Relaxed surfaces of WAg2Nb2O8F2 (Pc)

Miller indices refer to the conventional cell with roughly a = 12.1 Å, b = 5.5 Å, c = 5.5 Å, beta = 103.2°. A slab's termination, or an adsorbate's site, needn't be the most stable one. Unless it was free, the lattice is the bulk crystal's, which may come from another functional.

A (100) slab (4 Ag, 4 F, 4 Nb, 16 O and 2 W atoms), relaxed in r2SCAN with the first 14 atoms held:
30
Lattice="5.5656 0 0 0 5.5581 0 0 0 26.4563" pbc="T T F"
Ag 1.324 0.061 11.116
Ag 4.242 2.84 11.116
O 1.198 2.697 11.422
O 4.368 5.476 11.422
O 2.56 1.155 13.103
O 3.006 3.934 13.103
W 4.127 0.272 13.227
W 1.439 3.051 13.227
O 5.223 1.703 13.348
O 0.343 4.482 13.348
O 1.486 2.631 15.032
O 4.08 5.41 15.032
Ag 1.334 0.065 15.334
Ag 4.231 2.844 15.334
F 1.582 2.682 7.402
F 3.983 5.461 7.402
Nb 4.162 0.091 9.229
Nb 1.403 2.87 9.229
O 5.51 1.368 9.307
O 0.056 4.147 9.307
O 2.722 1.248 9.556
O 2.843 4.027 9.556
O 5.443 1.377 16.979
O 0.123 4.156 16.979
O 2.652 1.138 17.078
O 2.913 3.917 17.078
Nb 4.154 0.046 17.229
Nb 1.412 2.825 17.229
F 1.322 2.649 19.064
F 4.243 5.428 19.064

A (100) slab (8 Ag, 8 F, 8 Nb, 32 O and 4 W atoms), relaxed in r2SCAN with the first 36 atoms held:
60
Lattice="5.5656 0 0 0 5.5581 0 0 0 38.6304" pbc="T T F"
O 2.56 1.155 13.103
O 3.006 3.934 13.103
W 4.127 0.272 13.227
W 1.439 3.051 13.227
O 5.223 1.703 13.348
O 0.343 4.482 13.348
O 1.486 2.631 15.032
O 4.08 5.41 15.032
Ag 1.334 0.065 15.334
Ag 4.231 2.844 15.334
O 5.465 1.355 16.967
O 0.101 4.134 16.967
O 2.676 1.163 17.064
O 2.889 3.942 17.064
Nb 4.156 0.054 17.222
Nb 1.41 2.833 17.222
F 1.304 2.628 19.066
F 4.261 5.407 19.066
F 4.044 2.613 19.564
F 1.522 5.392 19.564
Nb 1.398 0.035 21.407
Nb 4.168 2.814 21.407
O 0.045 1.294 21.514
O 5.521 4.073 21.514
O 2.833 1.193 21.718
O 2.732 3.973 21.718
Ag 1.324 2.778 23.29
Ag 4.242 5.557 23.29
O 4.368 2.635 23.596
O 1.198 5.414 23.596
O 3.006 1.094 25.277
O 2.56 3.873 25.277
W 1.439 0.211 25.401
W 4.127 2.99 25.401
O 0.343 1.642 25.523
O 5.223 4.421 25.523
F 1.582 2.679 7.403
F 3.984 5.458 7.403
Nb 4.162 0.089 9.23
Nb 1.404 2.868 9.23
O 5.507 1.368 9.305
O 0.059 4.147 9.305
O 2.72 1.243 9.561
O 2.846 4.022 9.561
Ag 1.314 0.058 11.118
Ag 4.252 2.837 11.118
O 1.186 2.697 11.423
O 4.38 5.476 11.423
O 4.08 2.568 27.206
O 1.486 5.347 27.206
Ag 4.239 0.007 27.506
Ag 1.327 2.786 27.506
O 0.125 1.317 29.152
O 5.441 4.096 29.152
O 2.915 1.075 29.251
O 2.651 3.854 29.251
Nb 4.153 2.764 29.402
Nb 1.412 5.543 29.402
F 4.243 2.586 31.236
F 1.322 5.365 31.236
